Relaxed surfaces of InClF2 (P3221)

Miller indices refer to the conventional cell with roughly a = 5.5 Å, c = 15.5 Å. A slab's termination, or an adsorbate's site, needn't be the most stable one. Unless it was free, the lattice is the bulk crystal's, which may come from another functional.

A (10-10) slab (18 Cl, 36 F and 18 In atoms), relaxed in r2SCAN+rVV10 with the first 24 atoms held:
72
Lattice="5.507 0 0 0 15.5204 0 0 0 27.7245" pbc="T T F"
F 1.806 7.81 11.939
In 3.449 9.049 12.298
Cl 0.066 10.347 12.252
In 3.449 1.298 12.436
Cl 5.375 5.173 12.367
Cl 2.342 12.934 12.367
Cl 0.066 0 12.481
F 1.806 2.537 12.794
F 4.233 7.711 13.717
F 2.698 10.284 13.787
F 2.928 15.457 13.993
F 2.634 5.11 14.089
In 1.088 11.645 14.114
F 4.974 12.983 14.145
In 0.969 3.875 14.183
Cl 4.336 2.587 14.395
Cl 1.582 7.76 15.107
In 3.723 6.472 15.32
F 5.388 5.237 15.414
F 2.221 12.884 15.358
In 3.842 14.222 15.389
F 0.174 10.41 15.509
F 5.452 0.063 15.715
F 1.48 2.636 15.785
Cl 1.508 0.641 5.895
F 5.053 8.186 6.781
Cl 2.253 4.033 7.3
Cl 2.717 10.291 7.313
Cl 4.956 12.709 7.395
In 1.002 1.659 7.869
In 0.781 9.117 7.923
F 4.572 2.32 8.185
F 1.61 7.519 8.955
F 0.558 15.418 9.021
F 5.271 5.031 9.329
F 5.481 10.343 9.315
In 3.867 11.752 9.259
F 2.191 12.987 9.349
In 3.602 3.795 9.351
Cl 1.502 2.493 10.066
Cl 4.377 7.778 10.279
F 2.63 5.283 10.479
In 0.914 6.415 10.566
F 2.99 10.407 10.648
F 4.931 12.993 10.591
In 1.101 14.222 10.602
F 2.771 0.005 10.961
F 4.198 2.687 11.048
F 4.496 7.879 16.646
Cl 2.423 5.13 17
Cl 2.795 10.35 17.013
In 0.704 9.009 17.055
In 0.729 1.367 17.223
Cl 5.08 12.863 17.241
Cl 2.651 15.284 17.319
F 4.761 2.759 17.606
F 5.043 5.689 18.218
F 1.377 7.682 18.494
F 5.356 0.116 18.617
F 5.377 10.089 18.607
In 3.735 4.14 18.844
F 2.24 12.592 19.016
Cl 2.017 2.4 19.234
In 3.619 11.039 19.25
In 0.616 13.822 19.344
In 0.639 6.266 19.889
F 2.49 5.409 20.035
F 4.832 12.436 20.196
F 5.152 4.36 20.325
F 2.702 9.885 20.494
F 1.466 14.763 20.796
Cl 5.147 7.633 21.425

A (10-14) slab (24 Cl, 48 F and 24 In atoms), relaxed in r2SCAN+rVV10 with the first 38 atoms held:
96
Lattice="5.507 0 0 0 24.5928 0 0 0 27.0708" pbc="T T F"
Cl 1.582 20.952 11.304
F 4.233 3.818 11.841
In 3.723 1.794 11.891
In 3.842 14.031 11.927
In 3.449 5.764 11.983
Cl 5.096 11.862 12.031
F 2.928 15.892 12.005
Cl 2.621 24.158 12.031
F 2.928 7.832 12.056
In 3.842 9.693 12.134
In 3.449 17.96 12.078
F 4.233 19.905 12.22
In 3.723 21.93 12.17
Cl 1.582 2.771 12.757
Cl 0.066 6.619 12.962
F 5.388 22.783 13.068
F 2.221 10.514 13.191
F 5.452 14.636 13.19
F 1.806 18.463 13.265
F 4.56 1.561 13.806
F 2.698 5.388 13.881
F 4.974 9.511 13.88
F 2.634 21.835 14.003
Cl 2.82 13.406 14.109
Cl 4.336 17.253 14.314
F 1.48 0.119 14.851
In 1.088 10.331 14.937
In 0.969 22.687 14.901
In 0.696 2.065 14.993
Cl 2.342 8.162 15.04
F 0.174 12.193 15.015
Cl 5.375 20.459 15.04
F 0.174 4.132 15.066
In 1.088 5.994 15.143
In 0.696 14.26 15.087
F 1.48 16.206 15.23
In 0.969 18.231 15.18
Cl 4.336 23.665 15.767
Cl 1.488 0.767 6.868
Cl 2.618 13.611 7.354
F 5.127 21.899 7.391
F 2.129 5.344 7.476
F 5.103 9.364 7.621
Cl 2.001 19.677 7.724
F 0.958 16.025 8.553
Cl 5.413 3.316 8.93
In 0.961 5.603 8.985
F 0.415 11.807 9.028
In 1.044 13.818 9.027
In 1.031 1.008 9.106
F 1.463 7.667 9.137
In 0.753 9.651 9.132
In 0.977 18.019 9.13
In 0.506 21.531 9.068
F 5.116 19.536 9.418
F 1.18 23.506 9.416
Cl 4.26 6.46 9.664
Cl 2.956 10.41 9.868
F 2.705 1.829 10.043
F 4.859 14.285 10.095
F 2.803 17.98 10.143
F 4.382 22.138 10.25
F 5.312 0.954 10.819
F 2.15 13.601 10.778
F 1.787 5.241 10.879
F 0.01 9.14 11.011
Cl 0.132 17.054 11.227
Cl 2.885 2.97 15.844
F 2.764 10.884 16.06
F 4.541 14.783 16.192
F 4.903 6.423 16.293
F 2.559 19.071 16.252
F 1.628 22.479 16.821
F 0.05 2.044 16.928
F 2.106 5.739 16.975
F 5.458 18.195 17.028
Cl 0.202 9.614 17.203
Cl 1.506 13.564 17.407
F 2.363 0.488 17.653
F 3.934 21.111 17.655
In 3.73 2.006 17.941
In 3.506 10.373 17.939
F 4.216 12.357 17.934
In 3.798 6.206 18.044
F 3.169 8.217 18.043
In 3.785 19.016 17.965
In 3.259 23.086 18.003
In 3.715 14.421 18.086
Cl 2.66 16.708 18.141
F 3.712 3.999 18.518
Cl 4.755 0.347 19.347
F 2.35 10.66 19.45
F 4.882 14.68 19.595
Cl 5.372 6.413 19.716
F 2.374 22.718 19.68
Cl 4.241 19.258 20.203

A (01-12) slab (18 Cl, 36 F and 18 In atoms), relaxed in r2SCAN+rVV10 with the first 30 atoms held:
72
Lattice="5.507 0 0 0 18.2171 0 0 0 26.5296" pbc="T T F"
F 1.48 9.774 11.055
Cl 2.621 6.905 11.233
F 2.928 13.012 11.169
Cl 2.342 16.013 11.233
F 2.928 0.798 11.298
F 1.48 4.036 11.411
Cl 4.336 10.544 12.214
Cl 0.066 13.75 12.49
F 5.452 1.807 12.699
F 5.388 7.753 12.733
F 4.974 16.987 12.722
F 4.56 4.883 12.978
In 3.842 0.476 13.133
In 0.969 9.557 13.069
In 3.449 12.668 13.209
In 0.696 3.639 13.321
In 1.088 15.83 13.397
In 3.723 6.75 13.46
F 1.806 11.424 13.552
F 2.634 8.554 13.796
F 2.698 14.499 13.831
F 2.221 17.537 13.807
Cl 2.82 2.557 14.039
Cl 1.582 5.763 14.316
F 4.233 12.271 15.119
F 0.174 15.509 15.232
Cl 5.096 0.293 15.296
Cl 5.375 9.402 15.296
F 0.174 3.295 15.361
F 4.233 6.533 15.474
F 0.368 15.83 7.23
Cl 5.062 5.414 7.395
F 4.414 2.101 7.759
Cl 2.104 8.215 7.848
Cl 2.341 11.71 8.075
F 2.799 14.749 8.539
F 2.573 17.731 8.503
F 2.354 5.251 8.763
In 1.212 16.187 8.94
F 1.65 2.399 9
In 3.857 6.695 9.1
In 0.918 9.948 9.111
In 3.427 1.25 9.233
F 4.812 8.667 9.169
F 5.092 11.543 9.294
In 0.708 4.18 9.418
In 3.879 13.273 9.387
F 0.036 14.383 9.55
Cl 5.393 18.023 9.972
F 5.476 6.066 10.219
Cl 4.18 3.378 10.473
Cl 1.4 12.871 15.798
Cl 2.938 16.212 16.52
F 3.133 4.103 16.592
F 1.615 7.637 16.811
F 2.664 1.3 16.949
In 1.397 2.851 16.967
In 2.94 6.109 17.099
In 3.432 12.353 17.123
F 2.464 10.487 17.166
In 0.963 14.899 17.172
In 0.727 9.419 17.649
In 4.223 18.154 17.619
F 4.736 13.886 17.661
F 4.956 11.116 17.815
F 0.001 1.668 17.899
F 0.172 16.64 17.968
Cl 1.025 4.843 18.34
F 2.21 13.626 18.371
Cl 4.284 7.395 18.55
F 3.46 0.011 19.39
Cl 1.243 9.204 19.895

A (11-20) slab (24 Cl, 48 F and 24 In atoms), relaxed in r2SCAN+rVV10 with the first 34 atoms held:
96
Lattice="9.5383 0 0 0 15.5204 0 0 0 25.0749" pbc="T T F"
In 4.7 6.472 10.752
In 4.838 14.222 10.752
In 7.722 9.049 11.025
In 1.816 11.645 11.025
In 7.791 1.298 11.144
In 1.747 3.875 11.144
F 6.12 7.81 11.536
F 3.419 12.884 11.536
Cl 2.741 7.76 11.638
Cl 6.798 12.934 11.638
F 9.111 7.711 11.862
F 0.428 12.983 11.862
F 6.547 2.537 12.276
F 2.991 2.636 12.276
Cl 0 2.587 12.398
Cl 4.769 10.347 12.677
F 7.816 10.284 12.69
F 1.722 10.41 12.69
F 1.42 5.237 12.754
F 8.118 15.457 12.754
Cl 4.884 0 12.875
Cl 4.655 5.173 12.875
F 1.627 0.063 12.983
F 7.912 5.11 12.983
In 9.469 6.472 13.505
In 0.069 14.222 13.505
In 2.953 9.049 13.778
In 6.585 11.645 13.778
In 3.022 1.298 13.898
In 6.517 3.875 13.898
F 1.351 7.81 14.289
F 8.188 12.884 14.289
Cl 7.51 7.76 14.391
Cl 2.028 12.934 14.391
F 1.016 6.005 6.536
F 8.523 14.689 6.536
Cl 4.675 0.744 6.818
Cl 4.863 4.429 6.818
F 1.643 9.532 7.077
F 7.895 11.162 7.077
Cl 4.769 10.347 7.23
F 1.507 0.276 7.654
F 8.032 4.897 7.654
In 9.517 6.416 8.1
In 0.021 14.278 8.1
In 3.122 1.305 8.444
In 6.416 3.869 8.444
In 2.972 9.02 8.389
In 6.566 11.674 8.389
Cl 7.68 7.918 8.67
Cl 1.858 12.776 8.67
F 1.592 7.519 8.932
F 7.946 13.175 8.932
F 4.408 7.656 9.057
F 5.131 13.038 9.057
F 1.823 2.608 9.441
F 7.716 2.566 9.441
Cl 4.769 2.587 9.887
F 6.207 5.358 9.919
Cl 0 10.347 9.927
F 3.332 15.336 9.919
F 3.099 10.331 10.016
F 6.44 10.362 10.016
Cl 0.153 0.023 10.214
F 6.401 0.053 10.229
F 3.137 5.121 10.229
Cl 9.385 5.15 10.214
F 4.226 7.711 14.697
F 5.313 12.983 14.697
F 1.685 2.461 14.965
F 7.853 2.713 14.965
Cl 4.769 2.587 15.118
F 6.497 0.06 15.331
F 3.041 5.113 15.331
F 3.07 10.161 15.542
F 6.469 10.533 15.542
F 6.089 5.218 15.556
Cl 0 10.347 15.586
F 3.449 15.476 15.556
Cl 9.446 5.413 15.802
Cl 0.093 15.281 15.802
In 4.501 6.344 16.246
In 5.037 14.35 16.246
In 7.795 1.257 16.496
In 1.743 3.916 16.496
In 7.557 9.016 16.496
In 1.981 11.678 16.496
F 5.888 7.792 16.896
F 3.65 12.902 16.896
F 6.329 1.757 17.657
F 3.21 3.416 17.657
Cl 0 2.587 17.782
Cl 2.951 6.609 17.969
Cl 6.588 14.085 17.969
F 8.188 8.927 18.303
F 1.35 11.767 18.303

A (01-12) slab (18 Cl, 36 F and 18 In atoms), relaxed in r2SCAN+rVV10 with the first 30 atoms held:
72
Lattice="5.507 0 0 0 18.2171 0 0 0 26.6586" pbc="T T F"
F 1.48 9.774 11.12
F 2.928 13.012 11.233
Cl 2.621 6.905 11.298
Cl 2.342 16.013 11.298
F 2.928 0.798 11.362
F 1.48 4.036 11.475
Cl 4.336 10.544 12.278
Cl 0.066 13.75 12.555
F 5.452 1.807 12.763
F 5.388 7.753 12.798
F 4.974 16.987 12.787
F 4.56 4.883 13.042
In 0.969 9.557 13.134
In 3.842 0.476 13.197
In 3.449 12.668 13.273
In 0.696 3.639 13.386
In 3.723 6.75 13.525
In 1.088 15.83 13.461
F 1.806 11.424 13.616
F 2.634 8.554 13.861
F 2.698 14.499 13.895
F 2.221 17.537 13.872
Cl 2.82 2.557 14.104
Cl 1.582 5.763 14.38
F 4.233 12.271 15.183
F 0.174 15.509 15.296
Cl 5.096 0.293 15.361
F 0.174 3.295 15.425
Cl 5.375 9.402 15.361
F 4.233 6.533 15.539
Cl 5.175 5.459 7.505
F 5.411 10.457 7.458
F 4.152 1.559 7.571
Cl 2.216 8.212 7.98
Cl 2.623 11.633 8.087
F 2.227 17.744 8.488
F 2.698 14.722 8.623
F 2.497 5.195 8.855
F 5.408 14.488 8.982
F 1.489 2.39 9.063
In 0.813 10.013 9.132
In 3.884 6.802 9.168
In 1.24 16.089 9.164
In 3.237 1.271 9.261
In 3.899 13.117 9.401
In 0.771 4.309 9.511
F 4.872 8.607 9.635
Cl 4.941 17.502 9.803
F 5.463 11.878 9.876
Cl 4.227 3.238 10.406
F 5.4 6.013 10.374
F 2.159 1.274 16.404
Cl 1.541 13.012 16.374
Cl 2.67 16.419 16.685
F 2.795 4.193 16.881
F 2.266 7.796 16.959
In 1.178 2.906 17.239
In 3.659 12.201 17.169
In 0.542 15.361 17.423
In 3.691 0.34 17.491
In 3.516 6.085 17.453
In 0.937 9.278 17.546
F 4.409 14.027 17.65
F 2.566 10.495 17.796
F 5.06 1.831 17.922
F 5.218 11.093 17.883
F 5.14 17.119 18.108
Cl 0.134 4.94 18.213
Cl 4.943 8.117 18.905
F 1.303 14.68 19.085
Cl 2.373 1.569 19.211
F 2.713 6.155 19.222

A (0001) slab (12 Cl, 24 F and 12 In atoms), relaxed in r2SCAN+rVV10 with the first 22 atoms held:
48
Lattice="5.507 0 0 0 9.5383 0 0 0 29.8604" pbc="T T F"
F 0.174 3.143 12.28
Cl 2.82 4.655 12.343
F 2.928 7.912 12.28
Cl 0.066 9.424 12.343
F 2.698 1.42 12.407
F 5.452 6.19 12.407
In 0.696 4.7 13.642
In 3.449 9.469 13.642
Cl 1.582 2.741 14.93
F 4.56 4.342 14.881
Cl 4.336 7.51 14.93
F 1.806 9.111 14.881
F 4.233 1.351 14.98
F 1.48 6.12 14.98
In 3.723 2.953 16.219
In 0.969 7.722 16.219
Cl 5.375 0 17.517
F 5.388 3.047 17.454
Cl 2.621 4.769 17.517
F 2.634 7.816 17.454
F 2.634 1.722 17.58
F 5.388 6.491 17.58
Cl 3.257 2.437 6.45
F 1.63 7.364 7.007
F 4.882 9.204 7.916
In 3.664 1.316 8.393
In 0.5 7.445 8.566
Cl 4.71 5.318 9.002
Cl 2.119 9.364 9.604
F 5.152 1.952 9.665
F 2.489 2.627 9.78
F 1.92 6.563 9.935
F 4.8 7.996 10.155
In 3.722 6.468 11.014
In 1.136 1.764 11.075
In 0.978 1.797 18.833
In 3.726 6.607 18.775
F 2.03 6.942 19.915
F 1.702 0.174 19.957
F 4.442 5.137 20.053
F 4.694 7.896 20.117
F 1.478 3.354 20.17
Cl 4.454 1.863 20.301
In 0.949 8.15 21.19
In 5.395 3.93 21.435
Cl 0.945 5.922 22.472
F 4.384 3.504 23.028
Cl 0.847 9.507 23.043

A (0001) slab (12 Cl, 24 F and 12 In atoms), relaxed in r2SCAN+rVV10:
48
Lattice="5.507 0 0 0 9.5383 0 0 0 29.8604" pbc="T T F"
F 1.066 2.407 6.941
F 5.01 6.874 7.182
Cl 2.528 8.986 7.312
In 1.317 1.332 8.512
In 3.664 7.034 8.555
Cl 2.261 4.999 8.795
F 0.363 2.843 9.709
Cl 5.475 9.146 9.667
F 2.841 1.308 9.93
F 4.975 5.97 9.906
F 2.742 7.938 10.17
In 0.769 4.643 10.785
In 3.579 9.494 11.323
Cl 1.853 2.879 12.235
F 4.736 4.291 12.172
F 1.57 6.091 12.159
F 4.465 1.372 12.528
Cl 4.471 7.487 12.466
F 1.873 9.174 12.47
In 3.903 3.069 13.647
In 1.193 7.551 13.616
Cl 2.809 4.946 14.817
F 0.06 2.964 14.876
F 2.811 7.916 14.881
F 2.813 1.805 14.985
F 0.057 6.392 14.98
Cl 0.055 9.361 15.044
In 1.15 1.7 16.213
In 3.946 6.756 16.245
F 1.711 3.397 17.333
F 4.626 5.134 17.391
Cl 1.718 6.82 17.394
Cl 4.606 1.891 17.625
F 1.982 0.479 17.688
F 4.324 8.217 17.702
In 0.826 4.814 18.537
In 3.523 0.126 19.075
F 5.496 6.37 19.69
F 0.087 3.461 19.931
F 2.221 8.337 19.954
F 3.116 1.926 20.151
Cl 2.721 5.162 20.194
Cl 5.014 9.308 21.065
In 4.07 3.437 21.348
In 0.91 7.273 21.306
Cl 5.281 5.321 22.549
F 2.257 7.433 22.679
F 3.819 2.363 22.919

A (10-10) slab (30 Cl, 60 F and 30 In atoms), relaxed in r2SCAN+rVV10 with the first 48 atoms held:
120
Lattice="5.507 0 0 0 15.5204 0 0 0 37.2628" pbc="T T F"
F 2.928 15.457 13.993
F 2.634 5.11 14.089
In 1.088 11.645 14.114
F 4.974 12.983 14.145
In 0.969 3.875 14.183
Cl 4.336 2.587 14.395
Cl 1.582 7.76 15.107
In 3.723 6.472 15.32
F 5.388 5.237 15.414
F 2.221 12.884 15.358
In 3.842 14.222 15.389
F 0.174 10.41 15.509
F 5.452 0.063 15.715
F 1.48 2.636 15.785
F 4.56 7.81 16.708
Cl 2.82 10.347 17.021
Cl 2.621 5.173 17.136
In 0.696 9.049 17.067
Cl 5.096 12.934 17.136
In 0.696 1.298 17.205
Cl 2.82 0 17.25
F 4.56 2.537 17.564
F 1.48 7.711 18.487
F 5.452 10.284 18.556
F 0.174 15.457 18.763
F 5.388 5.11 18.858
In 3.842 11.645 18.883
F 2.221 12.983 18.914
In 3.723 3.875 18.952
Cl 1.582 2.587 19.164
Cl 4.336 7.76 19.877
In 0.969 6.472 20.089
F 4.974 12.884 20.127
F 2.634 5.237 20.183
In 1.088 14.222 20.158
F 2.928 10.41 20.279
F 2.698 0.063 20.485
F 4.233 2.636 20.554
F 1.806 7.81 21.478
In 3.449 9.049 21.836
Cl 0.066 10.347 21.791
Cl 5.375 5.173 21.905
Cl 2.342 12.934 21.905
Cl 0.066 0 22.02
In 3.449 1.298 21.974
F 1.806 2.537 22.333
F 4.233 7.711 23.256
F 2.698 10.284 23.326
Cl 1.547 0.605 5.922
F 5.066 8.157 6.771
Cl 2.225 3.993 7.314
Cl 2.699 10.226 7.315
Cl 4.872 12.801 7.319
In 0.996 1.625 7.884
In 0.772 9.038 7.977
F 4.565 2.283 8.189
F 1.635 7.395 8.898
F 0.541 15.398 9.03
In 3.855 11.773 9.171
F 5.263 4.966 9.317
F 5.494 10.401 9.258
F 2.157 12.969 9.324
In 3.584 3.746 9.353
Cl 1.497 2.455 10.098
Cl 4.435 7.792 10.179
F 2.645 5.243 10.494
In 0.902 6.336 10.532
F 2.987 10.412 10.57
F 4.912 12.975 10.554
In 1.093 14.192 10.6
F 2.786 15.483 10.959
F 4.201 2.663 11.053
F 1.856 7.782 11.777
In 3.43 9.08 12.195
Cl 0.057 10.319 12.265
In 3.459 1.267 12.43
Cl 5.336 5.176 12.386
Cl 2.333 12.886 12.353
Cl 0.107 0.014 12.455
F 1.828 2.505 12.883
F 4.15 7.692 13.642
F 2.674 10.256 13.731
F 2.625 5.117 23.544
F 2.96 15.468 23.584
In 0.973 3.881 23.722
In 1.109 11.647 23.657
F 5.031 13.026 23.81
Cl 4.344 2.593 23.926
Cl 1.52 7.752 24.545
In 3.659 6.468 24.84
F 5.311 5.221 24.913
F 2.293 12.868 24.885
F 0.153 10.455 25.047
In 3.861 14.253 25.007
F 1.538 2.525 25.243
F 5.335 0.163 25.41
F 4.457 7.891 26.136
Cl 2.36 5.081 26.489
In 0.684 9.002 26.53
Cl 2.77 10.354 26.538
In 0.771 1.427 26.826
Cl 5.083 12.874 26.839
Cl 2.585 15.223 26.938
F 4.836 2.867 27.144
F 4.967 5.8 27.747
F 1.397 7.675 27.953
F 5.359 10.054 28.106
F 5.367 0.176 28.22
In 3.736 4.202 28.363
F 2.221 12.578 28.609
Cl 2.091 2.416 28.808
In 3.633 11.049 28.774
In 0.62 13.854 28.922
In 0.638 6.332 29.395
F 2.491 5.467 29.535
F 4.843 12.436 29.749
F 5.189 4.414 29.813
F 2.743 9.845 29.995
F 1.474 14.779 30.381
Cl 5.203 7.69 30.97

A (01-12) slab (30 Cl, 60 F and 30 In atoms), relaxed in r2SCAN+rVV10 with the first 48 atoms held:
120
Lattice="5.507 0 0 0 18.2171 0 0 0 34.6559" pbc="T T F"
In 0.696 3.639 13.321
In 1.088 15.83 13.397
In 3.723 6.75 13.46
F 1.806 11.424 13.552
F 2.634 8.554 13.796
F 2.698 14.499 13.831
F 2.221 17.537 13.807
Cl 2.82 2.557 14.039
Cl 1.582 5.763 14.316
F 4.233 12.271 15.119
F 0.174 15.509 15.232
Cl 5.096 0.293 15.296
Cl 5.375 9.402 15.296
F 0.174 3.295 15.361
F 4.233 6.533 15.474
Cl 1.582 13.041 16.277
Cl 2.82 16.247 16.553
F 2.221 1.267 16.785
F 2.698 4.304 16.762
F 2.634 10.25 16.797
F 1.806 7.38 17.041
In 3.723 12.054 17.132
In 1.088 2.973 17.196
In 0.696 15.165 17.272
In 3.449 6.136 17.384
In 3.842 0.11 17.46
In 0.969 9.247 17.523
F 4.56 13.921 17.615
F 4.974 1.817 17.871
F 5.388 11.051 17.859
F 5.452 16.996 17.894
Cl 0.066 5.054 18.103
Cl 4.336 8.26 18.379
F 1.48 14.768 19.182
F 2.928 18.006 19.295
Cl 2.342 2.79 19.36
F 2.928 5.792 19.424
Cl 2.621 11.899 19.36
F 1.48 9.03 19.537
Cl 4.336 15.538 20.34
Cl 0.066 0.527 20.616
F 4.974 3.764 20.849
F 5.452 6.801 20.825
F 5.388 12.747 20.86
F 4.56 9.877 21.104
In 0.969 14.551 21.196
In 3.842 5.47 21.259
In 3.449 17.662 21.335
F 0.431 16.219 7.169
Cl 4.881 5.54 7.338
Cl 2.014 8.272 7.872
Cl 2.332 11.71 8.116
F 4.798 2.538 8.185
F 2.704 14.771 8.479
F 2.688 17.889 8.568
F 2.164 5.235 8.84
F 1.788 2.465 8.914
In 1.255 16.325 8.913
In 3.694 6.699 9.107
In 0.844 9.988 9.192
In 0.486 4.062 9.34
F 4.756 8.695 9.26
F 5.091 11.655 9.338
In 3.512 1.4 9.369
In 3.801 13.335 9.414
F 5.402 14.562 9.444
Cl 5.485 18.173 10.034
F 5.307 5.972 10.179
Cl 4.015 3.423 10.745
F 1.573 9.904 11.093
F 2.853 12.894 11.176
Cl 2.336 15.926 11.162
F 2.903 0.717 11.324
Cl 2.549 7.05 11.252
F 1.28 3.968 11.371
Cl 4.385 10.559 12.18
Cl 0.014 13.758 12.428
F 5.376 7.784 12.73
F 5.497 1.752 12.754
F 4.942 16.927 12.772
In 3.851 0.479 13.13
F 4.543 4.9 13.132
In 0.975 9.545 13.097
In 3.445 12.663 13.229
In 0.679 8.624 21.43
In 1.103 2.611 21.52
F 1.806 16.395 21.539
In 3.728 11.764 21.567
F 2.763 1.336 21.881
F 2.221 4.349 21.911
F 2.602 13.522 21.929
Cl 2.809 7.56 22.161
Cl 1.573 10.758 22.5
F 4.074 17.325 23.281
F 0.236 2.38 23.359
Cl 5.182 5.325 23.434
Cl 5.241 14.502 23.428
F 0.224 8.336 23.484
F 4.178 11.51 23.565
Cl 1.317 17.908 23.878
Cl 2.93 3.004 24.654
F 3.117 9.104 24.754
F 1.53 12.677 24.892
F 2.661 6.31 25.027
In 1.39 7.859 25.125
In 2.841 11.131 25.169
In 0.908 1.696 25.293
F 2.345 15.524 25.302
In 3.333 17.372 25.275
In 4.215 4.951 25.724
F 4.669 0.688 25.776
In 0.609 14.432 25.76
F 4.85 16.142 25.976
F 0.154 3.435 26.111
F 5.504 6.676 26.05
Cl 0.954 9.873 26.441
F 2.124 0.422 26.503
Cl 4.191 12.407 26.629
F 3.426 5.06 27.484
Cl 1.144 14.192 28
